Relaxed crystal structures

KNaFeO3 (Cmcm), relaxed in r2SCAN+U:
{"group": "Cmcm", "cell": {"a": 5.669, "b": 10.961, "c": 5.385}, "sites": [["K", "4c", 0, 0.7416, 0.25], ["Na", "4c", 0, 0.4149, 0.25], ["Fe", "4c", 0, 0.0452, 0.25], ["O", "4c", 0, 0.2114, 0.25], ["O", "8e", 0.2153, 0, 0]]}

KNaFeO3 (C2/c), relaxed in r2SCAN+U:
{"group": "C2/c", "cell": {"a": 5.597, "b": 11.122, "c": 5.266, "beta": 98.5}, "sites": [["K", "4e", 0, 0.7436, 0.25], ["Na", "4e", 0, 0.4191, 0.25], ["Fe", "4e", 0, 0.0559, 0.25], ["O", "4e", 0, 0.2142, 0.25], ["O", "8f", 0.21, 0.0396, 0.0099]]}

CsNaFeO3 (C2/c), relaxed in r2SCAN+U:
{"group": "C2/c", "cell": {"a": 5.905, "b": 11.272, "c": 5.537, "beta": 91.83}, "sites": [["Cs", "4e", 0, 0.7354, 0.25], ["Na", "4e", 0, 0.4216, 0.25], ["Fe", "4e", 0, 0.0465, 0.25], ["O", "4e", 0, 0.2034, 0.25], ["O", "8f", 0.2082, 0.0198, 0.0103]]}

Na5Lu3Fe2O10 (C2/m), relaxed in r2SCAN+U:
{"group": "C2/m", "cell": {"a": 16.863, "b": 3.215, "c": 9.199, "beta": 103.36}, "sites": [["Lu", "2a", 0, 0, 0], ["Lu", "4i", 0.6047, 0, 0.7923], ["Fe", "4i", 0.2022, 0, 0.5917], ["Na", "2c", 0, 0, 0.5], ["Na", "4i", 0.603, 0, 0.3053], ["Na", "4i", 0.2002, 0, 0.1121], ["O", "4i", 0.9885, 0, 0.2368], ["O", "4i", 0.5928, 0, 0.0315], ["O", "4i", 0.196, 0, 0.8154], ["O", "4i", 0.7859, 0, 0.6219], ["O", "4i", 0.3828, 0, 0.4401]]}

Na5Tl3Fe2O10 (C2/m), relaxed in r2SCAN+U:
{"group": "C2/m", "cell": {"a": 17.033, "b": 3.22, "c": 9.314, "beta": 104.14}, "sites": [["Tl", "2a", 0, 0, 0], ["Tl", "4i", 0.6044, 0, 0.7912], ["Fe", "4i", 0.2022, 0, 0.5883], ["Na", "2c", 0, 0, 0.5], ["Na", "4i", 0.6036, 0, 0.3031], ["Na", "4i", 0.2009, 0, 0.1111], ["O", "4i", 0.9936, 0, 0.2437], ["O", "4i", 0.5973, 0, 0.0377], ["O", "4i", 0.1996, 0, 0.812], ["O", "4i", 0.7858, 0, 0.6214], ["O", "4i", 0.3812, 0, 0.4454]]}
